Relaxed crystal structures

LiLuAl2 (Fm-3m), relaxed in r2SCAN:
{"group": "Fm-3m", "cell": {"a": 6.731}, "sites": [["Lu", "4a", 0, 0, 0], ["Li", "4b", 0.5, 0.5, 0.5], ["Al", "8c", 0.25, 0.25, 0.25]]}

LiLuAl2 (F-43m), relaxed in r2SCAN:
{"group": "F-43m", "cell": {"a": 6.595}, "sites": [["Lu", "4a", 0, 0, 0], ["Al", "4b", 0.5, 0.5, 0.5], ["Li", "4c", 0.25, 0.25, 0.25], ["Al", "4d", 0.75, 0.75, 0.75]]}

LiLu2Al (Fm-3m), relaxed in r2SCAN:
{"group": "Fm-3m", "cell": {"a": 7.091}, "sites": [["Al", "4a", 0, 0, 0], ["Li", "4b", 0.5, 0.5, 0.5], ["Lu", "8c", 0.25, 0.25, 0.25]]}

LuZn2Al (Fm-3m), relaxed in PBE:
{"group": "Fm-3m", "cell": {"a": 6.583}, "sites": [["Lu", "4a", 0, 0, 0], ["Al", "4b", 0.5, 0.5, 0.5], ["Zn", "8c", 0.25, 0.25, 0.25]]}

LuZn2In (Fm-3m), relaxed in r2SCAN:
{"group": "Fm-3m", "cell": {"a": 6.733}, "sites": [["Lu", "4a", 0, 0, 0], ["In", "4b", 0.5, 0.5, 0.5], ["Zn", "8c", 0.25, 0.25, 0.25]]}

LuYCd2 (Fm-3m), relaxed in r2SCAN:
{"group": "Fm-3m", "cell": {"a": 7.381}, "sites": [["Lu", "4a", 0, 0, 0], ["Y", "4b", 0.5, 0.5, 0.5], ["Cd", "8c", 0.25, 0.25, 0.25]]}

Lu2BeZn (Fm-3m), relaxed in r2SCAN:
{"group": "Fm-3m", "cell": {"a": 6.785}, "sites": [["Zn", "4a", 0, 0, 0], ["Be", "4b", 0.5, 0.5, 0.5], ["Lu", "8c", 0.25, 0.25, 0.25]]}

LiLu2Al (P4/mmm), relaxed in r2SCAN:
{"group": "P4/mmm", "cell": {"a": 3.472, "c": 7.447}, "sites": [["Al", "1a", 0, 0, 0], ["Li", "1b", 0, 0, 0.5], ["Lu", "2h", 0.5, 0.5, 0.2391]]}

Lu2CdZn (Fm-3m), relaxed in r2SCAN:
{"group": "Fm-3m", "cell": {"a": 7.117}, "sites": [["Zn", "4a", 0, 0, 0], ["Cd", "4b", 0.5, 0.5, 0.5], ["Lu", "8c", 0.25, 0.25, 0.25]]}
